Relaxed structures from a DFT study of a regular O atom near the interface of amorphous HfO2 on amorphous In2O3

They can include metastable forms and reference structures, such as a clean host or a free molecule. Learned potentials proposed many of the starting structures, and made any amorphous part.

A reaction's end (HHf40In52O158, charge +1), relaxed in r2SCAN:
251
Lattice="11 0 0 0 11 0 0 0 26.2338" pbc="T T T"
O 10.886 9.496 0.01
O 9.529 7.146 0.243
Hf 7.722 8.163 0.194
O 5.853 9.474 0.242
Hf 5.607 5.473 0.324
O 0.001 4.596 0.429
In 1.832 5.711 0.537
O 3.924 6.455 0.529
In 9.84 0.244 0.608
O 1.074 0.821 0.576
O 7.731 0.893 0.733
O 2.723 3.688 0.996
O 2.814 9.651 1.122
In 5.731 0.342 1.379
In 0.772 2.916 1.421
In 4.359 8.288 1.429
O 3.778 1.266 1.585
O 8.682 9.351 1.647
O 6.533 7.201 1.655
O 9.917 1.992 1.876
In 10.73 8.316 1.891
In 7.927 2.842 2.03
O 5.579 4.601 2.103
O 1.504 7.212 2.086
In 2.134 0.129 2.452
O 6.095 2.009 2.637
In 4.189 3.054 2.692
O 0.999 4.724 2.933
O 0.219 10.149 3.084
O 8.205 4.652 3.155
O 5.637 10.121 3.188
O 1.371 1.926 3.295
In 7.503 9.125 3.303
O 4.292 7.428 3.401
In 6.408 5.952 3.469
In 10.138 5.318 3.61
O 9.956 7.428 3.701
In 2.366 6.393 3.785
In 10.293 1.38 3.895
O 8.256 1.907 4.049
O 3.497 4.475 4.18
In 6.351 0.885 4.539
O 7.101 7.571 4.527
O 2.715 10.492 4.475
O 4.352 1.951 4.629
In 1.562 3.567 4.674
O 10.407 3.377 4.785
In 4.271 8.977 4.862
O 7.912 10.356 4.928
In 0.829 9.551 5.056
O 2.264 7.988 5.282
In 8.249 3.589 5.369
O 6.377 4.984 5.414
O 1.279 5.543 5.601
In 8.917 7.498 5.628
O 10.718 0.415 5.676
O 9.222 5.472 5.686
In 4.795 3.65 5.806
In 3.227 0.809 6.091
O 5.139 10.626 6.131
O 6.711 2.354 6.178
O 1.864 2.501 6.432
O 10.376 8.817 6.468
In 9.009 10.494 6.647
O 4.629 7.837 6.665
In 10.743 4.892 7.007
In 2.612 6.665 7.002
In 6.019 6.249 7.17
O 7.592 7.814 7.219
O 4.15 5.114 7.25
In 0.333 1.518 7.482
O 4.237 2.247 7.452
O 9.708 3.043 7.492
O 1.885 10.8 7.509
In 6.035 1.272 7.809
In 5.786 9.215 7.882
O 7.43 10.683 8.065
O 1.51 4.903 8.195
O 10.143 0.027 8.389
O 10.068 6.317 8.408
In 2.985 3.543 8.486
O 7.26 5.034 8.575
O 1.673 7.597 8.585
In 0.343 9.166 8.567
O 4.715 10.816 8.931
In 8.263 7.067 9.128
O 5.972 7.511 9.141
O 1.542 2.054 9.3
In 8.686 3.404 9.318
In 2.68 0.207 9.476
O 6.614 2.232 9.581
O 9.549 8.787 9.72
In 0.707 5.974 9.779
In 8.644 10.731 9.987
In 5.987 4.395 10.149
O 4 4.074 10.198
O 10.374 4.289 10.221
O 1.352 9.915 10.372
O 9.345 1.731 10.651
In 5.567 0.639 10.762
O 6.697 9.868 10.8
In 0.465 2.728 10.98
O 7.752 4.106 11.212
O 7.997 7.137 11.243
In 5.725 7.86 11.203
O 3.585 0.953 11.255
O 3.582 7.386 11.272
O 0.48 7.159 11.471
O 1.647 4.716 11.558
H 9.845 4.292 11.754
O 5.759 5.777 11.774
In 9.694 8.267 11.847
In 2.018 8.613 11.847
In 3.654 5.381 11.949
O 8.967 10.274 12.099
In 8.104 2.429 12.348
O 6.55 1.086 12.5
O 0.996 1.852 12.796
O 9.806 4.189 12.757
In 7.824 5.67 12.793
In 3.137 2.121 12.899
In 0.336 5.632 13.043
O 4.364 3.702 13.143
O 5.818 8.608 13.19
In 7.112 10.197 13.234
O 0.252 9.121 13.301
O 9.56 6.924 13.52
O 3.136 9.092 13.536
In 10.224 10.887 13.629
O 9.308 1.739 13.94
O 7.145 3.482 14.06
O 4.037 6.108 14.218
O 1.395 4.163 14.328
O 3.643 1.027 14.57
O 6.85 5.98 14.611
Hf 0.155 2.694 14.687
Hf 4.505 8.14 14.747
O 8.819 9.458 14.706
Hf 5.374 4.377 14.789
O 0.893 6.629 14.786
In 2.231 10.455 14.778
O 6.912 0.425 15.132
O 0.512 0.599 15.142
Hf 10.48 8.06 15.172
Hf 7.923 2.313 15.581
O 9.659 3.735 15.605
Hf 2.458 5.578 15.584
O 6.204 8.47 15.805
O 1.2 8.947 15.774
O 3.558 3.886 15.92
O 3.872 9.817 16.064
Hf 4.912 0.678 16.18
O 5.894 2.69 16.223
O 9.287 6.627 16.316
Hf 7.168 6.889 16.437
O 3.357 7.262 16.37
O 9.146 0.949 16.53
Hf 8.082 10.191 16.527
O 0.874 2.481 16.608
O 5.673 5.437 16.696
O 10.089 9.581 16.97
Hf 9.4 4.803 17.29
Hf 0.072 0.762 17.431
O 8.026 3.306 17.442
O 1.737 5.112 17.399
Hf 2.277 8.593 17.422
O 6.23 10.773 17.462
O 3.659 1.236 17.612
Hf 2.566 3.165 17.664
O 7.873 8.447 17.737
O 1.552 10.475 17.921
Hf 6.226 4.062 17.985
O 0.654 7.553 18.133
O 7.651 5.677 18.227
O 4.391 3.507 18.549
O 10.604 4.496 18.789
Hf 9.918 8.672 18.812
O 8.442 10.479 18.806
O 10.079 1.596 19.038
O 1.495 1.73 18.951
Hf 6.556 9.734 19.126
O 3.209 9.103 19.214
Hf 2.936 0.214 19.389
Hf 1.205 5.876 19.384
O 5.853 7.886 19.362
O 2.128 3.942 19.649
O 3.143 6.325 19.569
O 9.063 7.228 19.895
O 4.977 10.8 19.901
Hf 0.238 2.971 20.138
O 6.139 4.511 20.069
Hf 7.154 6.443 20.209
O 10.483 9.941 20.245
Hf 8.931 0.646 20.436
Hf 4.094 3.718 20.528
Hf 4.039 7.71 20.514
O 7.203 1.839 20.6
O 0.514 7.46 20.656
O 3.664 1.756 20.79
O 7.185 10.27 21.059
O 0.286 4.949 21.188
O 1.927 10.792 21.203
O 9.581 2.526 21.341
O 8.434 5.168 21.284
Hf 5.628 0.821 21.549
O 5.493 6.686 21.502
Hf 0.853 9.138 21.733
Hf 7.456 3.526 21.833
Hf 9.902 6.565 21.838
O 1.089 2.506 21.996
O 3.197 4.759 21.989
O 7.811 7.624 21.988
O 2.792 8.1 22.039
O 5.375 2.893 22.15
O 9.325 0.155 22.376
O 10.022 8.557 22.637
O 4.257 10.952 22.724
Hf 2.466 1.09 22.827
Hf 8.056 9.585 22.879
Hf 1.318 4.472 23.027
O 6.468 4.809 23.202
O 0.655 6.486 23.219
Hf 10.232 1.819 23.287
Hf 6.5 6.826 23.374
O 6.786 0.352 23.511
O 8.208 2.801 23.513
Hf 4.448 4.42 23.617
O 6.175 8.857 23.633
O 0.806 0.625 23.811
O 2.998 2.842 23.819
O 1.172 9.064 23.814
O 9.212 6.306 23.885
O 10.754 3.689 24.016
O 4.571 6.457 23.955
Hf 2.641 7.334 23.995
O 2.504 5.251 24.52
Hf 5.036 10.322 24.526
Hf 10.489 7.893 24.676
O 8.6 9.04 24.796
O 3.135 0.435 24.866
O 3.547 8.924 24.903
O 9.36 1.15 25.019
Hf 7.434 1.797 25.098
In 9.412 4.797 25.35
O 6.899 6.574 25.416
O 4.991 3.888 25.505
O 5.488 1.14 25.581
O 1.308 7.414 25.608
Hf 1.806 10.075 25.576
In 3.546 2.247 25.874
O 7.835 3.638 26.199

A reaction's end (HHf40In52O158, charge +1), relaxed in r2SCAN:
251
Lattice="11 0 0 0 11 0 0 0 26.2338" pbc="T T T"
O 10.885 9.496 0.009
Hf 7.722 8.148 0.206
Hf 5.616 5.466 0.336
O 9.53 7.144 0.252
O 5.845 9.464 0.255
O 0.004 4.589 0.422
In 1.832 5.704 0.545
O 3.926 6.44 0.524
In 9.839 0.242 0.619
O 1.072 0.83 0.571
O 7.735 0.887 0.741
O 2.731 3.685 0.993
O 2.804 9.668 1.113
In 5.736 0.338 1.391
In 0.776 2.917 1.416
In 4.33 8.283 1.409
O 3.788 1.27 1.592
O 6.54 7.175 1.65
O 8.678 9.343 1.657
O 9.915 1.995 1.882
In 10.735 8.318 1.889
In 7.931 2.853 2.047
O 5.597 4.592 2.115
O 1.523 7.233 2.071
In 2.134 0.142 2.447
O 6.107 2.004 2.65
In 4.198 3.056 2.7
O 1.023 4.744 2.916
O 8.241 4.677 3.118
O 0.213 10.17 3.068
O 5.635 10.138 3.212
O 1.384 1.944 3.288
In 7.496 9.143 3.316
O 4.282 7.459 3.386
In 6.468 5.936 3.469
In 10.16 5.324 3.619
O 10.016 7.442 3.726
In 2.373 6.413 3.777
In 10.304 1.405 3.897
O 8.262 1.941 4.084
O 3.517 4.488 4.182
O 7.147 7.565 4.518
O 2.701 10.527 4.484
In 6.355 0.908 4.567
O 4.367 1.968 4.65
In 1.583 3.587 4.668
O 10.434 3.396 4.769
In 4.258 9.008 4.84
O 7.903 10.378 4.937
In 0.816 9.564 5.032
O 2.258 8.016 5.27
In 8.295 3.577 5.449
O 6.417 4.986 5.433
O 1.289 5.565 5.582
In 8.954 7.507 5.64
O 10.729 0.445 5.677
O 9.244 5.478 5.691
In 4.813 3.673 5.816
In 3.228 0.831 6.112
O 5.12 10.638 6.145
O 6.719 2.36 6.226
O 1.871 2.527 6.436
O 10.377 8.866 6.466
O 4.633 7.856 6.631
In 9.01 10.541 6.642
In 10.77 4.918 7.021
In 2.637 6.701 6.985
O 4.185 5.141 7.25
In 6.029 6.278 7.17
O 7.598 7.835 7.205
O 9.673 3.064 7.431
In 0.34 1.559 7.491
O 4.238 2.279 7.476
O 1.876 10.844 7.55
In 6.031 1.328 7.88
In 5.765 9.258 7.853
O 7.418 10.726 8.06
O 1.578 4.985 8.153
O 10.117 6.447 8.324
O 10.133 0.077 8.39
In 3.006 3.589 8.52
In 0.359 9.216 8.549
O 7.326 5.053 8.637
O 1.725 7.675 8.577
O 4.694 10.859 8.953
In 8.293 7.108 9.097
O 5.95 7.538 9.094
O 1.534 2.127 9.326
In 8.729 3.409 9.324
In 2.645 0.277 9.515
O 6.635 2.278 9.682
In 0.732 6.052 9.721
O 9.573 8.822 9.707
O 10.447 4.334 9.987
In 8.629 10.745 9.972
O 4.074 4.111 10.199
In 6.075 4.397 10.206
O 1.321 9.965 10.413
O 9.296 1.748 10.675
In 5.532 0.602 10.809
O 6.703 9.877 10.751
In 0.449 2.884 11.025
In 5.702 7.924 11.143
O 7.953 7.241 11.194
O 3.567 0.979 11.292
O 3.591 7.403 11.264
O 7.918 4.181 11.389
O 0.497 7.18 11.445
O 1.689 4.748 11.505
O 5.769 5.817 11.74
In 9.701 8.27 11.824
In 2.032 8.63 11.836
In 3.679 5.388 11.946
H 9.502 4.138 12.135
O 8.978 10.285 12.089
In 8 2.35 12.371
O 6.489 0.998 12.563
O 0.971 1.712 12.737
O 10.235 3.867 12.732
In 7.682 5.857 12.786
In 3.12 2.13 12.95
In 0.365 5.63 12.987
O 4.395 3.688 13.125
O 5.829 8.581 13.172
In 10.493 0.062 13.262
O 0.199 9.107 13.287
In 7.181 10.14 13.31
O 9.541 6.803 13.419
O 3.121 9.116 13.537
O 9.273 1.67 13.927
O 7.128 3.433 14.093
O 4 6.088 14.181
O 1.456 4.083 14.266
O 3.645 1.03 14.602
O 6.779 5.968 14.624
Hf 0.118 2.693 14.655
Hf 4.488 8.113 14.727
O 8.714 9.292 14.723
Hf 5.364 4.333 14.816
O 0.836 6.577 14.773
In 2.233 10.462 14.827
O 0.49 0.591 15.088
O 6.915 0.394 15.157
Hf 10.447 8.094 15.153
Hf 7.926 2.268 15.596
O 9.65 3.709 15.602
Hf 2.428 5.55 15.559
O 1.194 8.91 15.749
O 6.142 8.432 15.824
O 3.559 3.873 15.916
O 3.858 9.793 16.078
Hf 4.92 0.651 16.202
O 5.892 2.652 16.251
O 9.255 6.6 16.286
O 3.333 7.231 16.339
O 9.15 0.912 16.55
Hf 7.149 6.878 16.456
Hf 8.092 10.149 16.515
O 0.869 2.47 16.587
O 5.672 5.402 16.715
O 10.075 9.5 16.931
Hf 9.394 4.793 17.283
Hf 0.072 0.77 17.414
O 8.033 3.287 17.445
O 1.725 5.088 17.381
Hf 2.27 8.568 17.408
O 6.24 10.747 17.476
O 3.661 1.214 17.623
Hf 2.561 3.15 17.662
O 7.851 8.422 17.742
O 1.538 10.46 17.89
Hf 6.233 4.034 18.002
O 0.652 7.53 18.127
O 7.652 5.658 18.237
O 4.387 3.491 18.548
O 10.598 4.484 18.784
Hf 9.92 8.654 18.815
O 8.466 10.437 18.809
O 1.492 1.715 18.94
O 10.08 1.58 19.036
Hf 6.566 9.706 19.129
O 3.185 9.086 19.204
Hf 2.929 0.192 19.384
Hf 1.199 5.86 19.378
O 5.844 7.864 19.356
O 2.125 3.928 19.642
O 3.135 6.317 19.555
O 9.053 7.224 19.898
O 4.971 10.758 19.91
Hf 0.234 2.958 20.135
O 6.135 4.492 20.078
Hf 7.147 6.426 20.217
O 10.495 9.926 20.243
Hf 8.937 0.625 20.435
Hf 4.093 3.694 20.528
Hf 4.031 7.699 20.506
O 7.204 1.82 20.595
O 0.505 7.445 20.648
O 3.666 1.732 20.782
O 7.192 10.255 21.058
O 0.284 4.933 21.184
O 1.926 10.778 21.204
O 9.581 2.507 21.341
O 8.434 5.151 21.281
Hf 5.63 0.799 21.546
O 5.484 6.679 21.499
Hf 0.852 9.121 21.73
Hf 7.454 3.509 21.833
Hf 9.901 6.55 21.839
O 1.091 2.491 21.991
O 3.198 4.744 21.982
O 7.806 7.606 21.994
O 2.787 8.089 22.034
O 5.374 2.872 22.149
O 9.33 0.139 22.376
O 10.019 8.542 22.636
O 4.258 10.941 22.728
Hf 2.47 1.08 22.826
Hf 8.055 9.572 22.884
Hf 1.32 4.46 23.023
O 6.463 4.802 23.192
O 0.66 6.476 23.207
Hf 10.233 1.805 23.289
Hf 6.487 6.82 23.377
O 6.787 0.341 23.512
O 8.209 2.791 23.515
Hf 4.445 4.412 23.618
O 6.17 8.85 23.633
O 0.812 0.615 23.819
O 2.999 2.835 23.815
O 1.167 9.055 23.814
O 9.224 6.292 23.889
O 4.562 6.452 23.948
O 10.757 3.674 24.011
Hf 2.634 7.325 23.994
O 2.504 5.24 24.514
Hf 5.035 10.315 24.532
Hf 10.485 7.883 24.678
O 8.595 9.025 24.798
O 3.142 0.437 24.866
O 3.539 8.92 24.906
O 9.362 1.139 25.022
Hf 7.436 1.788 25.105
In 9.414 4.778 25.346
O 6.897 6.566 25.411
O 4.998 3.883 25.503
O 5.494 1.13 25.587
O 1.298 7.394 25.604
Hf 1.797 10.086 25.564
In 3.554 2.246 25.876
O 7.836 3.628 26.201

A reaction's end (HHf40In52O158, charge +1), relaxed in r2SCAN:
251
Lattice="11 0 0 0 11 0 0 0 26.2338" pbc="T T T"
O 10.877 9.504 0.003
Hf 7.715 8.148 0.203
Hf 5.614 5.466 0.322
O 9.524 7.16 0.263
O 5.829 9.471 0.264
O 10.972 4.595 0.434
In 1.819 5.696 0.53
O 3.916 6.433 0.509
In 9.823 0.242 0.628
O 1.055 0.842 0.571
O 7.716 0.896 0.744
O 2.705 3.687 0.995
O 2.783 9.681 1.112
In 5.713 0.346 1.389
In 0.752 2.917 1.414
In 4.295 8.281 1.374
O 3.767 1.28 1.593
O 6.527 7.17 1.627
O 8.67 9.364 1.647
O 9.896 1.999 1.891
In 10.739 8.321 1.871
In 7.908 2.86 2.03
O 5.57 4.605 2.108
O 1.533 7.237 2.055
In 2.114 0.155 2.446
O 6.081 2.019 2.641
In 4.176 3.071 2.698
O 0.996 4.76 2.924
O 0.209 10.165 3.059
O 8.186 4.677 3.162
O 5.626 10.166 3.234
O 1.357 1.955 3.296
In 7.503 9.193 3.313
O 4.298 7.456 3.371
In 6.369 5.999 3.46
In 10.127 5.346 3.592
O 10.01 7.456 3.71
In 2.363 6.417 3.763
In 10.28 1.429 3.919
O 8.238 1.947 4.062
O 3.486 4.509 4.179
O 7.132 7.605 4.495
O 2.697 10.537 4.488
In 6.337 0.937 4.558
O 4.341 1.996 4.649
In 1.549 3.602 4.671
O 10.393 3.43 4.773
In 4.263 9.03 4.821
O 7.902 10.405 4.949
In 0.804 9.565 5.018
O 2.261 8.022 5.24
In 8.213 3.658 5.332
O 6.348 5.041 5.409
O 1.283 5.578 5.602
In 8.928 7.54 5.617
O 10.73 0.449 5.682
O 9.207 5.513 5.69
In 4.767 3.704 5.826
In 3.2 0.854 6.11
O 6.698 2.421 6.199
O 5.125 10.697 6.16
O 1.843 2.536 6.429
O 10.379 8.862 6.461
O 4.633 7.9 6.617
In 9.013 10.54 6.657
In 10.739 4.944 6.999
In 2.631 6.712 6.957
In 6.011 6.311 7.166
O 7.591 7.865 7.203
O 4.147 5.176 7.266
In 0.347 1.562 7.524
O 4.204 2.313 7.474
O 9.733 3.079 7.478
O 1.892 10.875 7.588
In 5.993 1.31 7.803
In 5.759 9.287 7.865
O 7.426 10.746 8.079
O 1.497 4.922 8.202
O 10.141 0.07 8.394
O 10.124 6.419 8.375
O 1.73 7.673 8.541
In 2.975 3.586 8.564
O 7.293 5.096 8.577
In 0.379 9.237 8.561
O 4.72 10.898 8.969
In 8.292 7.131 9.088
O 5.933 7.582 9.106
In 8.596 3.315 9.211
O 1.484 2.138 9.388
O 6.622 2.352 9.544
In 2.671 0.291 9.565
In 0.793 6.098 9.732
O 9.581 8.825 9.702
In 8.655 10.758 9.999
O 10.272 4.398 10.129
O 4.061 4.138 10.211
In 6.046 4.484 10.176
O 1.372 9.923 10.401
O 9.335 1.793 10.598
In 5.608 0.759 10.789
H 9.66 4.649 10.849
O 6.68 9.947 10.827
In 0.384 2.798 11.124
O 7.934 7.251 11.182
In 5.658 7.956 11.156
O 3.637 1.052 11.28
O 7.872 4.259 11.277
O 3.536 7.388 11.25
O 1.629 4.718 11.469
O 0.458 7.131 11.474
O 5.729 5.862 11.748
In 9.683 8.251 11.829
In 1.986 8.602 11.887
In 3.636 5.385 11.972
O 9.013 10.275 12.069
In 8.273 2.569 12.413
O 6.707 1.193 12.453
O 1.06 1.646 12.803
O 10.231 3.677 12.815
In 7.651 5.847 12.781
In 3.125 2.149 12.968
In 0.259 5.505 13.004
O 4.421 3.696 13.129
O 5.827 8.634 13.171
In 7.127 10.253 13.182
O 0.206 9.014 13.308
O 9.497 6.764 13.424
O 3.136 9.079 13.552
In 10.251 10.823 13.64
O 9.269 1.608 14.011
O 7.196 3.507 14.143
O 3.975 6.095 14.168
O 1.523 4.067 14.254
O 3.684 0.998 14.587
Hf 0.155 2.663 14.58
O 6.689 6.034 14.605
O 8.796 9.386 14.644
Hf 4.53 8.108 14.732
Hf 5.381 4.33 14.817
O 0.794 6.496 14.784
In 2.247 10.452 14.804
O 6.893 0.364 15.124
O 0.506 0.561 15.167
Hf 10.46 8.008 15.174
Hf 2.438 5.537 15.548
Hf 7.937 2.234 15.607
O 9.684 3.65 15.629
O 1.2 8.881 15.732
O 6.223 8.469 15.811
O 3.578 3.868 15.925
O 3.866 9.772 16.082
Hf 4.926 0.639 16.201
O 5.899 2.626 16.244
O 9.205 6.545 16.266
O 3.361 7.22 16.344
Hf 7.135 6.849 16.475
Hf 8.06 10.084 16.494
O 9.139 0.836 16.568
O 0.904 2.48 16.587
O 5.683 5.369 16.726
O 10.018 9.342 16.889
Hf 9.397 4.746 17.275
Hf 0.095 0.81 17.411
O 1.749 5.086 17.388
Hf 2.277 8.56 17.39
O 8.04 3.244 17.463
O 6.254 10.747 17.481
O 3.65 1.188 17.62
Hf 2.569 3.15 17.656
O 7.815 8.384 17.773
O 1.495 10.44 17.897
Hf 6.244 3.998 18.014
O 0.663 7.508 18.114
O 7.652 5.623 18.251
O 4.4 3.454 18.558
O 10.609 4.474 18.78
Hf 9.925 8.636 18.821
O 8.485 10.399 18.807
O 1.488 1.707 18.948
O 10.069 1.592 19.036
Hf 6.571 9.693 19.13
O 3.171 9.074 19.201
Hf 2.92 0.18 19.378
Hf 1.207 5.851 19.367
O 5.83 7.857 19.367
O 2.129 3.917 19.645
O 3.145 6.296 19.57
O 9.056 7.208 19.9
O 4.963 10.745 19.906
Hf 0.231 2.956 20.138
O 6.133 4.48 20.087
Hf 7.144 6.415 20.212
O 10.497 9.924 20.251
Hf 8.941 0.613 20.427
Hf 4.088 3.688 20.528
Hf 4.026 7.694 20.508
O 7.203 1.812 20.592
O 0.501 7.443 20.634
O 3.663 1.722 20.784
O 7.189 10.253 21.056
O 0.28 4.927 21.184
O 1.925 10.771 21.208
O 9.578 2.501 21.348
O 8.428 5.146 21.289
Hf 5.621 0.793 21.534
O 5.479 6.665 21.5
Hf 0.849 9.115 21.726
Hf 7.45 3.501 21.833
Hf 9.901 6.543 21.834
O 1.086 2.483 21.995
O 3.193 4.736 21.987
O 7.8 7.604 21.991
O 2.785 8.085 22.04
O 5.37 2.864 22.152
O 9.325 0.135 22.376
O 10.015 8.535 22.634
O 4.257 10.936 22.728
Hf 2.468 1.075 22.822
Hf 8.051 9.567 22.881
Hf 1.318 4.455 23.021
O 6.459 4.794 23.198
O 0.662 6.474 23.199
Hf 10.23 1.797 23.29
Hf 6.479 6.816 23.368
O 6.787 0.337 23.519
O 8.21 2.796 23.523
Hf 4.441 4.406 23.616
O 6.163 8.847 23.635
O 0.811 0.608 23.826
O 2.991 2.832 23.815
O 1.16 9.05 23.814
O 9.227 6.287 23.891
O 10.76 3.664 24.017
O 4.555 6.446 23.951
Hf 2.627 7.321 23.996
O 2.494 5.236 24.518
Hf 5.028 10.313 24.531
Hf 10.477 7.881 24.675
O 8.589 9.023 24.794
O 3.138 0.437 24.863
O 3.529 8.917 24.917
O 9.353 1.134 25.026
Hf 7.425 1.778 25.097
In 9.401 4.759 25.327
O 6.899 6.566 25.401
O 4.984 3.878 25.505
O 5.481 1.13 25.585
O 1.283 7.386 25.602
Hf 1.781 10.097 25.552
In 3.538 2.249 25.874
O 7.816 3.635 26.2

A reaction's end (HHf40In52O158, charge +1), relaxed in HSE06:
251
Lattice="11 0 0 0 11 0 0 0 26.2338" pbc="T T T"
O 10.872 9.504 0.028
Hf 7.715 8.141 0.235
Hf 5.595 5.499 0.347
O 9.516 7.173 0.293
O 5.791 9.463 0.294
O 10.992 4.561 0.421
In 1.806 5.683 0.535
O 3.895 6.453 0.519
In 9.823 0.24 0.625
O 1.047 0.842 0.582
O 7.723 0.874 0.741
O 2.706 3.679 0.999
O 2.749 9.684 1.114
In 5.717 0.348 1.399
In 0.758 2.904 1.43
In 4.252 8.298 1.382
O 3.767 1.279 1.604
O 6.54 7.124 1.631
O 8.656 9.352 1.682
O 9.909 1.967 1.903
In 10.733 8.311 1.901
In 7.935 2.829 2.029
O 5.56 4.619 2.125
O 1.5 7.186 2.072
In 2.109 0.144 2.458
O 6.097 2.03 2.624
In 4.19 3.072 2.689
O 0.978 4.712 2.931
O 0.235 10.117 3.089
O 8.227 4.639 3.16
O 5.665 10.194 3.234
O 1.344 1.929 3.304
In 7.508 9.203 3.35
In 6.477 5.952 3.447
O 4.247 7.528 3.362
In 10.15 5.323 3.629
O 10.005 7.412 3.72
In 2.367 6.414 3.773
In 10.285 1.418 3.932
O 8.251 1.93 4.049
O 3.472 4.503 4.167
In 6.342 0.929 4.538
O 7.161 7.581 4.479
O 2.703 10.515 4.488
O 4.348 2.003 4.621
In 1.559 3.582 4.666
O 10.401 3.395 4.816
In 4.251 9.018 4.856
O 7.906 10.405 4.971
In 0.824 9.556 5.054
In 8.224 3.623 5.333
O 2.259 7.993 5.278
O 6.362 5.025 5.396
O 1.26 5.55 5.59
In 8.937 7.496 5.625
O 10.715 0.415 5.677
O 9.213 5.473 5.693
In 4.784 3.7 5.786
In 3.226 0.847 6.08
O 5.13 10.687 6.126
O 6.704 2.401 6.155
O 1.851 2.502 6.407
O 10.373 8.827 6.461
O 4.656 7.894 6.643
In 9.022 10.497 6.667
In 10.734 4.866 6.996
In 2.585 6.672 6.975
O 4.14 5.172 7.218
In 6.013 6.288 7.157
O 7.602 7.81 7.205
O 4.244 2.303 7.421
In 0.351 1.511 7.489
O 9.743 3.028 7.525
O 1.903 10.831 7.513
In 6.032 1.294 7.759
In 5.792 9.252 7.868
O 7.431 10.706 8.064
O 1.508 4.897 8.177
O 10.16 0.018 8.395
O 10.043 6.275 8.409
In 3 3.569 8.477
O 1.633 7.59 8.541
O 7.254 5.072 8.562
In 0.354 9.189 8.581
O 4.726 10.856 8.898
In 8.257 7.068 9.113
O 5.984 7.575 9.139
O 1.581 2.062 9.291
In 8.714 3.367 9.328
In 2.7 0.211 9.471
O 6.61 2.269 9.52
In 0.685 5.971 9.737
O 9.552 8.802 9.73
In 8.633 10.716 10.014
In 6.023 4.406 10.122
O 4.042 4.106 10.156
O 10.405 4.239 10.218
O 1.417 9.883 10.352
O 9.284 1.68 10.64
In 5.586 0.704 10.697
O 6.676 9.92 10.806
In 0.587 2.772 10.988
O 3.619 0.979 11.219
O 7.775 4.094 11.2
O 8 7.138 11.226
In 5.726 7.866 11.2
O 3.595 7.374 11.302
O 0.475 7.133 11.428
O 1.692 4.714 11.506
H 9.862 4.225 11.736
O 5.783 5.779 11.747
In 9.693 8.249 11.831
In 3.69 5.363 11.918
In 2.005 8.58 11.852
O 8.89 10.216 12.199
In 8.131 2.413 12.34
O 6.502 1.157 12.465
O 9.851 4.125 12.733
O 1.095 1.909 12.783
In 7.822 5.653 12.761
In 3.218 2.072 12.911
In 0.374 5.568 12.968
O 4.362 3.708 13.136
O 5.801 8.624 13.186
O 0.215 9.085 13.244
In 6.995 10.267 13.181
O 9.587 6.84 13.463
O 3.101 9.081 13.538
In 10.131 10.78 13.766
O 9.323 1.702 13.918
O 7.159 3.472 14.035
O 4.084 6.084 14.23
O 1.374 4.165 14.341
O 3.677 0.962 14.563
O 6.91 5.958 14.599
O 1.031 6.647 14.604
Hf 0.172 2.654 14.665
Hf 4.481 8.113 14.747
Hf 5.402 4.375 14.778
In 2.211 10.422 14.789
O 8.95 9.347 14.905
O 6.971 0.377 15.113
O 0.528 0.577 15.096
Hf 10.514 7.897 15.068
Hf 7.939 2.31 15.553
O 9.667 3.698 15.595
Hf 2.477 5.541 15.556
O 6.137 8.384 15.834
O 1.09 8.937 15.792
O 3.584 3.873 15.912
O 3.828 9.792 16.076
Hf 4.921 0.664 16.188
O 5.909 2.659 16.201
O 9.351 6.569 16.288
O 3.308 7.26 16.335
Hf 7.206 6.886 16.424
O 9.184 1.004 16.509
O 0.914 2.459 16.575
Hf 8.165 10.227 16.619
O 5.71 5.421 16.67
Hf 9.408 4.758 17.278
O 10.16 9.838 17.275
O 8.015 3.294 17.426
O 1.738 5.101 17.375
Hf 2.281 8.62 17.393
O 6.22 10.712 17.428
Hf 0.082 0.752 17.48
O 3.69 1.244 17.614
Hf 2.569 3.152 17.651
O 7.974 8.446 17.717
O 1.641 10.508 17.893
Hf 6.231 4.06 17.978
O 0.668 7.544 18.126
O 7.667 5.669 18.216
O 4.396 3.513 18.548
O 10.613 4.477 18.778
Hf 10.003 8.637 18.897
O 8.324 10.562 18.855
O 1.502 1.727 18.958
O 10.085 1.585 19.074
Hf 6.519 9.74 19.142
O 3.226 9.094 19.199
Hf 2.943 0.212 19.396
Hf 1.207 5.863 19.36
O 5.862 7.874 19.363
O 2.13 3.938 19.634
O 3.131 6.321 19.575
O 9.018 7.239 19.941
O 4.977 10.822 19.909
Hf 0.24 2.968 20.146
O 6.142 4.508 20.063
Hf 7.143 6.435 20.223
O 10.458 9.961 20.303
Hf 8.914 0.649 20.466
Hf 4.096 3.713 20.524
Hf 4.021 7.709 20.512
O 0.45 7.502 20.604
O 7.198 1.847 20.655
O 3.662 1.756 20.808
O 7.143 10.26 21.103
O 0.286 4.956 21.167
O 1.929 10.779 21.209
O 8.426 5.165 21.305
O 9.592 2.512 21.366
O 5.474 6.693 21.496
Hf 5.631 0.821 21.576
Hf 0.841 9.137 21.761
Hf 7.438 3.538 21.87
Hf 9.887 6.567 21.851
O 1.097 2.508 21.997
O 3.194 4.744 21.984
O 7.794 7.603 22.044
O 2.762 8.106 22.029
O 5.366 2.902 22.163
O 9.294 0.151 22.412
O 10.004 8.545 22.662
O 4.251 10.959 22.744
Hf 2.476 1.103 22.821
Hf 8.035 9.577 22.905
Hf 1.317 4.477 23.005
O 6.442 4.829 23.208
O 0.69 6.503 23.153
Hf 10.23 1.806 23.299
Hf 6.429 6.85 23.385
O 6.768 0.359 23.545
O 8.208 2.811 23.542
Hf 4.425 4.42 23.629
O 6.143 8.876 23.65
O 0.815 0.613 23.806
O 3.002 2.842 23.827
O 1.141 9.055 23.84
O 9.285 6.274 23.931
O 4.517 6.468 23.941
O 10.768 3.673 24.003
Hf 2.594 7.334 24.001
O 2.484 5.243 24.507
Hf 5.007 10.327 24.554
Hf 10.461 7.888 24.704
O 8.569 9.018 24.818
O 3.132 0.465 24.878
O 3.497 8.944 24.918
O 9.364 1.149 25.038
Hf 7.433 1.778 25.113
In 9.425 4.727 25.33
O 6.87 6.587 25.402
O 4.986 3.903 25.516
O 5.482 1.137 25.611
O 1.256 7.351 25.602
Hf 1.767 10.132 25.561
In 3.558 2.262 25.887
O 7.856 3.613 26.215
